Relaxed structures from a DFT study of the reaction Si (adatom) + Al (top layer) → Si (top layer) + Al (adatom) (incorporation of an adatom) on clean AlN(11-20)

They can include metastable forms and reference structures, such as a clean host or a free molecule. Learned potentials proposed many of the starting structures, and made any amorphous part.

A slab (Al40H16N40Si), relaxed in r2SCAN+rVV10 with the first 32 atoms held:
97
Lattice="10.7519 0 0 0 9.9456 0 0 0 22.5" pbc="T T F"
H 3.729 1.994 6
H 9.105 1.994 6
H 1.647 4.48 6
H 7.022 4.48 6
H 3.729 6.966 6
H 9.105 6.966 6
H 1.647 9.453 6
H 7.022 9.453 6
H 1.376 2.213 6.469
H 6.752 2.213 6.469
H 4 4.699 6.469
H 9.376 4.699 6.469
H 1.376 7.186 6.469
H 6.752 7.186 6.469
H 4 9.672 6.469
H 9.376 9.672 6.469
Al 0.896 0 7.3
Al 6.272 0 7.3
N 0.896 1.898 7.3
N 6.272 1.898 7.3
Al 4.48 2.486 7.3
Al 9.856 2.486 7.3
N 4.48 4.385 7.3
N 9.856 4.385 7.3
Al 0.896 4.973 7.3
Al 6.272 4.973 7.3
N 0.896 6.871 7.3
N 6.272 6.871 7.3
Al 4.48 7.459 7.3
Al 9.856 7.459 7.3
N 4.48 9.357 7.3
N 9.856 9.357 7.3
Al 3.556 0.022 8.846
Al 8.943 0.026 8.85
Al 7.197 2.509 8.84
Al 3.557 4.996 8.838
Al 8.938 4.992 8.846
Al 1.813 7.481 8.848
Al 7.197 7.48 8.842
N 3.595 1.908 8.862
N 8.979 1.914 8.871
Al 1.811 2.509 8.851
N 1.778 4.398 8.863
N 7.15 4.397 8.873
N 3.598 6.885 8.861
N 8.976 6.882 8.861
N 1.777 9.37 8.867
N 7.157 9.37 8.865
Al 0.892 0.02 10.408
N 0.922 1.917 10.405
N 6.268 1.902 10.392
Al 4.472 2.504 10.391
Al 9.879 2.501 10.424
N 4.467 4.399 10.376
N 9.846 4.4 10.383
Al 0.893 4.985 10.405
Al 6.25 5.001 10.407
N 0.916 6.889 10.399
N 6.284 6.896 10.388
Al 4.49 7.483 10.388
Al 9.871 7.476 10.394
N 4.462 9.38 10.399
N 9.848 9.374 10.392
Al 6.26 9.941 10.395
Al 7.211 2.497 11.901
N 8.964 6.871 11.95
Al 8.96 0.007 11.998
N 3.592 1.899 11.988
N 8.96 1.898 11.958
Al 1.769 2.493 12.034
N 1.829 4.389 11.966
N 7.14 4.401 11.98
Al 3.603 5.004 11.965
Al 8.962 4.975 11.981
N 3.59 6.89 11.951
Al 7.186 7.427 11.99
Al 1.806 7.474 12.003
N 7.168 9.346 11.976
N 1.796 9.373 11.984
Al 3.578 9.939 12.016
Al 0.721 0.123 13.344
Al 6.152 0.101 13.33
Al 4.632 2.638 13.297
Al 0.753 5.077 13.309
Al 4.663 7.52 13.31
Al 10.023 7.54 13.323
N 4.601 4.413 13.405
N 9.878 4.387 13.435
N 6.261 6.707 13.438
N 0.848 1.89 13.51
N 6.31 1.914 13.535
Si 6.264 4.973 13.542
N 0.919 6.847 13.49
N 4.539 9.304 13.487
N 9.854 9.306 13.476
Al 9.881 2.562 13.563
Al 7.513 3.051 14.691
